Relaxed structures from a DFT study of interstitial O near the interface of amorphous HfO2 on amorphous In3GaZn2O8

They can include metastable forms and reference structures, such as a clean host or a free molecule. Learned potentials proposed many of the starting structures, and made any amorphous part.

A periodic cell (Ga10Hf40In30O161Zn20, charge -1, net moment 1 μB), relaxed in r2SCAN:
261
Lattice="11 0 0 0 11 0 0 0 26.6804" pbc="T T T"
O 4.323 5.745 0.329
In 1.706 9.254 0.253
O 5.046 0.023 0.516
Ga 0.816 4.096 0.736
O 3.449 8.264 0.733
In 9.602 1.849 0.943
O 10.49 5.405 0.916
Zn 5.062 1.888 1.081
O 0.378 7.798 1.131
O 6.99 5.303 1.428
Zn 6.888 7.39 1.413
O 7.394 9.662 1.477
O 8.832 7.346 1.592
In 9.594 9.393 1.789
O 0.571 2.622 1.906
In 4.859 9.508 1.948
O 0.684 10.223 1.89
In 1.867 0.961 1.976
O 1.926 5.062 1.973
In 3.644 6.513 2.114
Zn 7.207 0.431 2.264
In 8.87 5.267 2.342
O 3.56 2.163 2.407
Ga 0.715 6.462 2.402
O 9.22 0.412 2.469
O 6.413 2.283 2.515
Zn 5.916 4.125 2.461
O 9.131 3.2 2.75
O 5.375 7.611 2.757
O 3.12 10.416 2.917
Zn 3.019 3.804 3.271
O 2.096 7.344 3.296
O 4.589 5.025 3.467
O 5.779 10.716 3.53
O 10.495 5.924 3.665
In 1.522 9.259 3.681
Zn 4.236 0.86 3.819
O 10.253 9.091 3.879
Zn 7.747 2.446 3.968
In 10.997 3.377 3.972
O 0.698 1.262 4.238
O 7.88 5.62 4.236
In 9.94 0.13 4.499
In 5.775 6.588 4.659
In 9.238 7.377 4.671
O 1.857 3.946 4.766
O 7.288 8.109 4.846
O 8.005 0.703 4.935
In 6.648 9.957 5.307
O 3.501 1.337 5.48
O 9.787 3.64 5.617
O 3.838 6.921 5.637
O 7.057 3.104 5.682
O 1.854 9.337 5.732
Ga 8.091 4.657 5.858
In 1.549 1.104 6.208
In 2.629 5.259 6.192
O 4.756 9.707 6.302
O 6.333 5.536 6.368
O 10.655 0.027 6.495
Ga 3.357 8.479 6.487
O 9.913 7.924 6.551
Ga 4.271 0.405 6.893
Zn 5.513 3.587 6.866
In 7.652 1.429 6.964
Zn 0.332 9.16 6.966
O 7.491 10.347 7.187
O 5.588 1.56 7.382
O 8.848 5.298 7.441
O 1.009 5.529 7.407
O 3.847 4.241 7.476
In 10.604 3.96 7.64
O 2.75 0.261 7.888
O 0.878 2.233 7.887
Ga 9.188 7.027 7.947
O 9.114 2.326 8.066
Zn 6.355 6.072 8.182
O 2.839 8.086 8.208
In 10.335 0.569 8.546
O 7.576 7.536 8.747
O 6.36 4.079 8.791
O 0.517 9.764 8.829
Zn 1.502 6.704 8.925
In 7.077 9.643 9.075
Zn 2.168 1.888 9.303
O 10.472 7.001 9.278
Zn 5.462 1.281 9.394
In 2.662 9.742 9.533
In 4.333 4.438 9.55
O 5.053 10.348 9.563
O 7.332 1.222 9.664
O 9.093 10.019 9.716
O 4.009 2.392 9.805
In 8.047 3.371 9.752
O 10.079 4.234 9.777
O 5.298 6.437 9.832
O 2.656 5.621 10.132
Ga 10.574 8.785 10.248
O 10.467 1.187 10.503
O 2.347 0.426 10.718
O 1.396 8.088 10.686
Ga 9.851 5.888 10.792
In 7.042 7.058 11.005
In 3.749 7.159 11.132
In 8.544 0.554 11.219
O 1.709 2.927 11.163
O 8.05 5.247 11.187
O 6.758 9.118 11.194
O 9.216 7.644 11.305
Ga 5.229 10.121 11.55
In 10.654 3.024 11.565
O 3.646 9.154 11.57
Zn 0.789 0.345 11.803
O 8.542 2.678 11.757
In 3.61 1.889 11.867
O 4.17 4.056 11.902
In 2.085 4.763 12.047
O 10.848 9.667 12.097
O 5.506 0.903 12.181
O 10.912 5.184 12.175
O 5.478 6.755 12.534
Zn 8.146 4.184 12.938
O 2.612 6.58 12.92
In 1.385 8.292 12.852
O 10.9 1.512 13.126
Ga 5.105 5.03 13.117
In 9.16 8.788 13.061
O 8.201 10.765 13.07
O 2.707 0.983 13.559
O 5.273 9.909 13.688
O 6.49 4.086 13.817
O 1.339 3.89 13.942
O 10.707 7.416 13.86
Zn 5.867 8.067 13.973
O 7.741 7.744 14.051
Hf 6.358 0.526 14.229
O 9.405 4.419 14.406
Hf 0.123 5.544 14.431
Zn 3.431 10.264 14.361
Zn 9.726 0.732 14.5
Hf 1.312 1.974 14.632
O 4.236 5.096 14.732
O 2.088 8.897 14.737
O 5.17 1.976 15.077
O 8.081 0.52 15.381
O 0.436 0.143 15.471
O 10.344 2.541 15.517
Zn 8.424 6.868 15.556
O 4.891 8.12 15.664
Hf 5.771 4.057 15.823
O 1.627 5.894 15.919
Hf 3.626 6.6 16.007
O 2.425 2.422 16.25
O 7.376 5.321 16.229
O 10.065 5.991 16.241
O 5.897 10.851 16.22
O 3.108 10.771 16.294
O 7.399 2.797 16.445
Hf 9.09 3.968 16.515
Hf 1.367 9.766 16.575
Hf 4.371 1.242 16.871
O 5.042 5.716 17.006
O 7.583 7.989 16.997
Hf 7.77 0.941 17.314
Hf 5.796 9.052 17.267
O 4.711 3.273 17.374
O 10.819 8.311 17.36
O 2.615 7.818 17.493
O 0.086 4.109 17.592
Hf 0.643 6.433 17.657
O 9.445 10.675 17.661
Hf 1.962 3.319 17.939
O 9.281 2.107 18.164
Hf 6.866 6.038 18.223
O 8.563 4.681 18.311
Hf 9.009 8.787 18.33
O 5.958 1.269 18.385
O 1.286 10.666 18.471
O 5.384 7.619 18.626
O 4.442 10.032 18.579
O 7.217 10.035 18.561
O 3.328 1.91 18.707
O 2.156 5.181 18.743
O 0.863 2.125 19.131
Hf 10.481 0.542 19.201
Hf 10.016 3.679 19.439
O 6.012 4.805 19.42
O 8.248 7.174 19.427
Hf 3.56 8.238 19.413
Hf 5.218 3.001 19.455
O 10.648 5.89 19.497
O 1.432 7.741 19.805
O 9.973 9.452 19.998
Hf 2.485 0.663 20.073
Hf 5.92 10.78 20.091
O 6.803 2.415 20.539
Hf 1.483 5.8 20.65
O 9.794 1.927 20.671
O 3.591 6.621 20.661
O 4.493 1.081 20.761
O 8.741 4.484 20.807
O 2.696 9.715 20.78
O 0.604 0.177 20.997
O 0.477 3.982 21.023
O 5.097 9.152 21.011
O 4.245 3.716 21.145
Hf 9.219 6.375 21.075
Hf 0.658 9.074 21.215
O 7.379 10.739 21.413
O 2.262 1.919 21.713
O 0.024 6.975 21.896
Hf 7.434 3.504 22.002
Hf 0.282 2.139 22.053
O 7.983 7.637 22.081
Hf 4.362 5.521 22.199
O 6.37 5.234 22.385
O 2.222 5.652 22.54
Hf 4.101 2.178 22.649
Hf 3.873 9.164 22.623
Hf 8.178 9.541 22.672
O 1.919 8.566 22.846
O 10.185 9.409 22.816
O 4.143 0.066 23.143
O 8.806 5.399 23.116
O 6.142 2.385 23.279
O 8.849 2.62 23.271
O 4.759 7.384 23.301
O 3.996 4.087 23.622
O 0.577 0.676 23.726
O 0.396 3.25 23.795
Hf 7.227 6.608 23.803
Hf 1.306 6.87 23.827
O 7.239 8.667 24.276
O 8.586 10.933 24.275
Hf 9.694 4.21 24.521
O 3.182 1.875 24.573
Hf 7.488 1.721 24.682
Hf 10.478 10.261 24.7
O 6.105 0.199 24.923
O 10.891 5.909 24.915
O 3.712 9.224 24.886
O 5.73 5.799 25.003
O 2.762 6.321 25.066
O 0.547 8.508 25.249
Hf 4.097 0.151 25.268
Hf 1.142 1.913 25.258
O 8.031 3.519 25.502
O 8.354 6.307 25.522
Hf 3.845 4.318 25.592
Hf 4.454 7.387 25.589
Hf 7.253 9.904 26.078
O 10.814 0.588 26.203
O 10.58 3.143 26.194
O 9.262 9.164 26.228
O 5.282 3.148 26.341
O 2.146 3.526 26.277
Zn 6.748 4.707 26.3
Hf 9.999 7.119 26.358
O 2.355 0.325 26.509
O 6.006 8.305 26.569
O 7.893 0.978 26.654

A periodic cell (Ga10Hf40In30O161Zn20, net moment 2 μB), relaxed in r2SCAN:
261
Lattice="11 0 0 0 11 0 0 0 26.6804" pbc="T T T"
O 4.337 5.727 0.322
In 1.721 9.251 0.266
O 5.058 0.001 0.518
Ga 0.837 4.08 0.741
O 3.468 8.254 0.731
O 10.51 5.393 0.912
In 9.621 1.831 0.951
Zn 5.066 1.873 1.068
O 0.396 7.786 1.128
O 6.993 5.296 1.435
Zn 6.906 7.394 1.425
O 7.42 9.639 1.478
O 8.853 7.335 1.595
In 9.627 9.381 1.8
O 0.578 2.612 1.912
O 0.719 10.199 1.926
In 1.874 0.948 2.011
O 1.937 5.036 1.997
In 4.861 9.498 1.964
In 3.663 6.491 2.106
Zn 7.226 0.408 2.259
In 8.88 5.258 2.332
O 3.568 2.16 2.404
Ga 0.734 6.453 2.401
O 9.242 0.396 2.48
O 6.41 2.259 2.518
Zn 5.926 4.108 2.47
O 9.135 3.192 2.759
O 5.384 7.599 2.766
O 3.141 10.407 2.961
Zn 3.025 3.787 3.305
O 2.124 7.322 3.297
O 4.596 5.011 3.478
O 5.808 10.696 3.542
O 10.52 5.896 3.666
In 1.572 9.229 3.747
Zn 4.287 0.873 3.802
O 10.291 9.079 3.901
Zn 7.754 2.408 3.962
In 10.992 3.408 3.967
O 0.708 1.287 4.242
O 7.902 5.619 4.23
In 9.977 0.122 4.519
In 5.782 6.573 4.662
In 9.255 7.366 4.674
O 1.868 3.883 4.829
O 8.038 0.679 4.949
O 7.296 8.086 4.881
In 6.664 9.94 5.327
O 3.538 1.377 5.452
O 9.809 3.664 5.643
O 7.075 3.079 5.672
O 3.877 6.889 5.731
Ga 8.1 4.642 5.842
O 1.89 9.183 5.811
In 1.572 1.303 6.2
In 2.642 5.237 6.227
O 6.328 5.477 6.345
O 4.765 9.708 6.341
O 10.731 0.076 6.519
O 9.911 7.969 6.545
Ga 3.415 8.437 6.599
Ga 4.274 0.426 6.861
Zn 5.513 3.568 6.86
In 7.662 1.426 6.967
Zn 0.335 9.197 6.973
O 7.503 10.35 7.204
O 5.595 1.555 7.404
O 8.823 5.351 7.428
O 1.026 5.567 7.44
O 3.837 4.19 7.511
In 10.58 4.015 7.667
O 2.733 0.35 7.833
O 0.883 2.324 7.918
Ga 9.16 7.093 7.934
O 9.111 2.328 8.089
Zn 6.463 6.034 8.143
O 2.996 8.089 8.409
In 10.372 0.59 8.568
O 7.563 7.587 8.746
O 6.385 4.038 8.782
O 0.564 9.747 8.867
Zn 1.431 6.691 8.982
In 7.08 9.719 9.109
O 10.429 7.037 9.271
Zn 5.45 1.306 9.417
Zn 2.124 2.045 9.381
In 2.674 9.94 9.461
In 4.377 4.428 9.566
O 4.957 10.381 9.586
O 7.318 1.143 9.697
O 5.361 6.387 9.744
O 9.127 10.04 9.734
In 8.063 3.356 9.758
O 10.077 4.264 9.791
O 4.013 2.419 9.875
O 2.701 5.642 10.179
Ga 10.57 8.795 10.28
O 10.496 1.237 10.514
In 3.776 7.366 10.641
O 2.317 0.514 10.733
Ga 9.835 5.928 10.785
O 1.344 7.915 10.751
In 7.036 7.085 11.011
O 6.641 9.108 11.141
O 1.695 3.018 11.181
O 8.034 5.281 11.156
In 8.604 0.584 11.255
O 9.198 7.683 11.329
In 10.658 3.067 11.628
O 3.532 9.154 11.582
Ga 5.144 10.133 11.567
O 8.536 2.708 11.752
Zn 0.8 0.389 11.885
In 3.575 1.936 11.939
O 4.111 4.084 11.998
In 2.097 4.854 12.088
O 10.88 9.683 12.078
O 5.441 0.893 12.218
O 10.924 5.266 12.159
O 5.309 6.824 12.428
In 1.412 8.318 12.827
Zn 8.158 4.255 12.903
O 8.082 10.704 13.019
Ga 5.08 5.129 13.117
In 9.171 8.817 13.104
O 10.804 1.505 13.157
O 2.272 6.454 13.481
O 2.598 0.978 13.556
O 6.462 4.105 13.707
O 5.206 9.862 13.674
O 1.251 3.881 13.924
O 10.706 7.561 13.935
Zn 5.843 8.033 13.921
O 7.706 7.688 13.977
Hf 6.373 0.429 14.198
O 9.346 4.627 14.361
Hf 0.134 5.64 14.387
Zn 3.378 10.363 14.363
Zn 9.773 0.728 14.709
Hf 1.173 2.031 14.698
O 4.366 5.264 14.832
O 2.308 8.73 14.751
O 5.219 1.965 15.036
O 8.075 0.369 15.398
O 0.476 10.927 15.37
Zn 8.392 6.793 15.485
Hf 3.184 6.887 15.467
O 10.417 2.432 15.679
Hf 5.862 3.933 15.689
O 4.95 7.977 15.664
O 1.563 5.795 15.998
O 2.466 2.432 16.222
O 7.236 5.339 16.229
O 5.828 10.803 16.169
O 7.507 2.766 16.315
O 10.06 6.004 16.251
O 3.101 10.778 16.302
Hf 9.225 3.934 16.384
Hf 1.373 9.739 16.661
Hf 4.341 1.281 16.817
O 7.601 7.941 17.002
O 4.733 6.029 17.051
Hf 5.798 9.013 17.2
Hf 7.781 0.935 17.31
O 4.758 3.39 17.291
O 2.497 7.877 17.361
O 10.784 8.309 17.385
O 0.064 4.109 17.62
Hf 0.612 6.44 17.708
O 9.46 10.677 17.66
Hf 1.936 3.338 17.907
O 8.587 4.633 18.22
Hf 7.047 6.004 18.222
O 5.935 1.285 18.316
O 9.194 2.051 18.299
Hf 9.009 8.801 18.319
O 5.32 7.483 18.515
O 4.463 9.931 18.537
O 7.199 10.023 18.514
O 1.276 10.669 18.474
O 3.346 1.952 18.667
O 2.146 5.162 18.77
O 0.86 2.12 19.121
Hf 10.451 0.548 19.24
O 5.968 4.847 19.308
Hf 5.228 3.028 19.417
Hf 9.994 3.659 19.441
O 8.285 7.157 19.433
Hf 3.507 8.193 19.365
O 10.634 5.873 19.518
O 1.418 7.718 19.752
O 9.965 9.465 20.002
Hf 5.887 10.727 20.045
Hf 2.481 0.688 20.054
O 6.793 2.46 20.511
O 4.489 1.049 20.718
O 9.8 1.925 20.73
Hf 1.478 5.772 20.665
O 3.577 6.622 20.657
O 2.691 9.706 20.722
O 8.688 4.498 20.75
O 5.079 9.083 20.938
O 0.621 0.175 21.003
O 0.454 3.982 21.042
O 4.268 3.71 21.121
Hf 9.242 6.358 21.114
Hf 0.664 9.076 21.203
O 7.337 10.694 21.38
O 2.278 1.927 21.697
O 0.051 6.975 21.898
Hf 7.454 3.491 22.009
Hf 0.299 2.137 22.081
O 7.997 7.633 22.078
Hf 4.372 5.508 22.189
O 6.384 5.219 22.375
O 2.236 5.637 22.545
Hf 4.125 2.158 22.633
Hf 3.888 9.139 22.588
Hf 8.185 9.544 22.663
O 1.938 8.562 22.817
O 10.198 9.41 22.804
O 4.17 0.04 23.115
O 8.824 5.376 23.094
O 6.16 2.363 23.266
O 8.864 2.618 23.291
O 4.781 7.372 23.28
O 4.017 4.066 23.605
O 0.593 0.668 23.733
O 0.415 3.245 23.815
Hf 7.238 6.599 23.799
Hf 1.329 6.87 23.831
O 7.256 8.658 24.265
O 8.597 10.929 24.267
Hf 9.708 4.202 24.537
O 3.199 1.849 24.553
Hf 7.498 1.716 24.695
Hf 10.49 10.25 24.699
O 6.117 0.188 24.928
O 10.91 5.906 24.906
O 3.728 9.203 24.864
O 5.744 5.789 24.995
O 2.785 6.308 25.059
O 0.571 8.503 25.245
Hf 4.111 0.126 25.257
Hf 1.164 1.894 25.272
O 8.043 3.512 25.517
O 8.379 6.286 25.505
Hf 3.862 4.303 25.579
Hf 4.471 7.379 25.588
Hf 7.269 9.889 26.08
O 10.833 0.564 26.212
O 10.595 3.124 26.2
O 9.278 9.149 26.224
O 5.299 3.128 26.324
O 2.166 3.514 26.276
Zn 6.754 4.701 26.305
Hf 10.018 7.112 26.353
O 2.377 0.315 26.513
O 6.03 8.284 26.562
O 7.909 0.961 26.661

A periodic cell (Ga10Hf40In30O161Zn20, charge -2), relaxed in r2SCAN:
261
Lattice="11 0 0 0 11 0 0 0 26.6804" pbc="T T T"
In 1.708 9.247 0.248
O 4.327 5.738 0.328
O 5.031 0.03 0.525
Ga 0.823 4.09 0.737
O 3.45 8.259 0.734
In 9.604 1.847 0.943
O 10.494 5.4 0.92
Zn 5.05 1.894 1.087
O 0.383 7.792 1.13
O 6.99 5.306 1.43
Zn 6.89 7.393 1.413
O 7.393 9.652 1.473
O 8.835 7.344 1.591
In 9.593 9.393 1.787
O 0.572 2.62 1.911
In 4.856 9.508 1.947
O 0.684 10.218 1.888
In 1.866 0.957 1.977
O 1.928 5.059 1.975
In 3.643 6.511 2.108
Zn 7.203 0.436 2.235
In 8.87 5.267 2.344
O 3.555 2.162 2.417
Ga 0.715 6.458 2.402
O 9.217 0.411 2.471
O 6.412 2.291 2.511
Zn 5.916 4.131 2.466
O 9.129 3.2 2.751
O 5.372 7.612 2.754
O 3.117 10.413 2.923
Zn 3.018 3.804 3.283
O 2.097 7.341 3.295
O 4.586 5.028 3.469
O 5.78 10.723 3.52
O 10.493 5.929 3.666
In 1.516 9.255 3.681
Zn 4.231 0.852 3.831
O 10.248 9.094 3.877
Zn 7.74 2.443 3.971
In 10.994 3.378 3.976
O 0.693 1.265 4.24
O 7.876 5.628 4.233
In 9.934 0.133 4.506
In 5.767 6.6 4.662
In 9.231 7.382 4.67
O 1.851 3.956 4.771
O 7.281 8.121 4.838
O 8.001 0.711 4.943
In 6.641 9.97 5.306
O 3.498 1.345 5.486
O 9.784 3.656 5.617
O 3.831 6.937 5.639
O 7.051 3.112 5.681
O 1.838 9.336 5.729
Ga 8.084 4.665 5.857
In 1.542 1.12 6.216
In 2.618 5.277 6.197
O 4.744 9.724 6.293
O 6.326 5.547 6.365
O 10.646 0.045 6.5
O 9.9 7.945 6.544
Ga 3.347 8.495 6.492
Ga 4.262 0.416 6.912
Zn 5.505 3.596 6.869
In 7.638 1.438 6.981
Zn 0.32 9.178 6.973
O 7.476 10.357 7.186
O 5.575 1.577 7.39
O 8.84 5.321 7.432
O 0.995 5.558 7.401
O 3.838 4.256 7.471
In 10.598 3.983 7.647
O 2.727 0.266 7.88
O 0.872 2.258 7.886
Ga 9.169 7.053 7.943
O 9.109 2.346 8.06
Zn 6.345 6.084 8.182
O 2.824 8.108 8.209
In 10.329 0.593 8.561
O 7.558 7.561 8.732
O 6.348 4.09 8.78
O 0.497 9.782 8.83
Zn 1.48 6.734 8.931
In 7.057 9.671 9.082
Zn 2.134 1.916 9.33
O 10.449 7.031 9.271
Zn 5.448 1.312 9.423
In 2.634 9.764 9.54
O 5.025 10.379 9.543
In 4.32 4.448 9.552
O 7.324 1.243 9.652
In 8.044 3.399 9.743
O 9.076 10.049 9.721
O 3.983 2.409 9.812
O 10.076 4.256 9.771
O 5.289 6.441 9.826
O 2.644 5.644 10.114
Ga 10.554 8.817 10.267
O 10.463 1.218 10.514
O 2.316 0.447 10.719
O 1.368 8.106 10.685
Ga 9.841 5.924 10.78
In 7.033 7.082 11.007
O 8.04 5.278 11.146
In 3.748 7.172 11.124
In 8.545 0.601 11.227
O 1.682 2.954 11.157
O 6.698 9.118 11.16
O 9.204 7.682 11.316
O 3.616 9.168 11.55
Ga 5.195 10.143 11.543
In 10.634 3.052 11.595
O 8.519 2.722 11.746
Zn 0.796 0.393 11.879
In 3.569 1.907 11.894
O 4.145 4.077 11.888
In 2.067 4.793 12.031
O 10.843 9.703 12.099
O 5.46 0.917 12.165
O 10.909 5.233 12.152
O 5.469 6.764 12.528
Zn 8.131 4.249 12.919
O 2.611 6.602 12.899
In 1.404 8.336 12.857
O 8.075 10.754 13.007
Ga 5.087 5.039 13.107
In 9.159 8.845 13.083
O 10.84 1.539 13.15
O 2.61 1.002 13.551
O 5.233 9.917 13.68
O 6.468 4.072 13.777
O 1.311 3.942 13.919
O 10.718 7.492 13.871
O 7.736 7.769 14.035
Zn 5.861 8.086 13.961
Hf 6.377 0.488 14.217
O 9.33 4.649 14.36
Hf 0.106 5.606 14.407
Zn 3.382 10.34 14.352
Zn 9.776 0.824 14.682
Hf 1.21 2.071 14.702
O 4.238 5.083 14.728
O 2.171 8.847 14.751
O 5.183 1.957 15.059
O 0.478 0.044 15.433
O 8.107 0.389 15.378
Zn 8.413 6.805 15.497
O 10.433 2.518 15.629
O 4.934 8.096 15.671
Hf 5.791 4.035 15.794
O 1.637 5.903 15.915
Hf 3.637 6.597 15.999
O 2.47 2.449 16.247
O 7.364 5.295 16.212
O 5.908 10.835 16.22
O 10.089 5.995 16.26
O 3.127 10.77 16.313
O 7.475 2.745 16.358
Hf 9.162 3.939 16.413
Hf 1.39 9.742 16.562
Hf 4.398 1.237 16.854
O 5.037 5.689 17.004
O 7.61 7.956 16.985
Hf 7.796 0.912 17.304
Hf 5.83 9.027 17.265
O 4.805 3.24 17.375
O 10.854 8.287 17.37
O 2.658 7.785 17.514
O 0.09 4.111 17.625
Hf 0.653 6.402 17.652
O 9.479 10.637 17.651
Hf 1.946 3.292 17.947
Hf 6.886 5.993 18.198
O 9.238 2.028 18.27
O 8.572 4.615 18.256
Hf 9.035 8.751 18.306
O 5.991 1.244 18.388
O 1.302 10.638 18.484
O 5.412 7.595 18.625
O 4.468 10.005 18.596
O 7.246 10.008 18.559
O 3.347 1.912 18.706
O 2.17 5.144 18.755
O 0.86 2.088 19.134
Hf 10.477 0.506 19.219
Hf 5.244 2.979 19.449
Hf 9.988 3.644 19.421
O 6.035 4.785 19.431
O 8.261 7.137 19.411
Hf 3.585 8.21 19.4
O 10.652 5.883 19.507
O 1.451 7.718 19.815
Hf 2.5 0.631 20.047
O 9.981 9.416 20.002
Hf 5.946 10.764 20.083
O 6.813 2.391 20.559
Hf 1.488 5.774 20.644
O 9.81 1.901 20.716
O 3.61 6.6 20.661
O 4.512 1.057 20.756
O 8.732 4.474 20.793
O 2.724 9.689 20.782
O 0.629 0.149 21.004
O 0.48 3.965 21.018
O 5.138 9.14 21.034
O 4.264 3.698 21.146
Hf 9.23 6.36 21.055
Hf 0.677 9.051 21.209
O 7.413 10.731 21.405
O 2.285 1.898 21.695
O 0.032 6.958 21.909
Hf 0.312 2.13 22.042
Hf 7.445 3.491 22.007
O 7.995 7.621 22.079
Hf 4.371 5.501 22.19
O 6.377 5.221 22.391
O 2.231 5.634 22.538
Hf 4.112 2.159 22.637
Hf 3.889 9.153 22.613
Hf 8.19 9.526 22.664
O 1.931 8.551 22.849
O 10.194 9.398 22.82
O 4.155 0.054 23.147
O 8.809 5.375 23.117
O 6.146 2.375 23.293
O 8.838 2.612 23.297
O 4.765 7.37 23.309
O 4 4.07 23.62
O 0.593 0.661 23.731
O 0.395 3.236 23.798
Hf 7.235 6.594 23.795
Hf 1.309 6.856 23.812
O 7.248 8.653 24.272
O 8.585 10.921 24.282
Hf 9.695 4.199 24.526
O 3.183 1.862 24.57
Hf 7.487 1.716 24.693
Hf 10.483 10.254 24.695
O 6.108 0.186 24.934
O 10.899 5.898 24.917
O 3.713 9.216 24.891
O 5.738 5.788 25.005
O 2.766 6.307 25.064
O 0.549 8.499 25.249
Hf 4.099 0.142 25.268
Hf 1.145 1.905 25.258
O 8.043 3.505 25.533
O 8.362 6.298 25.52
Hf 3.848 4.311 25.585
Hf 4.456 7.376 25.58
Hf 7.263 9.887 26.068
O 10.811 0.585 26.203
O 10.591 3.139 26.2
O 9.269 9.154 26.23
O 5.287 3.14 26.339
O 2.155 3.515 26.282
Zn 6.751 4.702 26.303
Hf 10.008 7.111 26.354
O 2.353 0.318 26.51
O 6.006 8.299 26.564
O 7.891 0.964 26.669
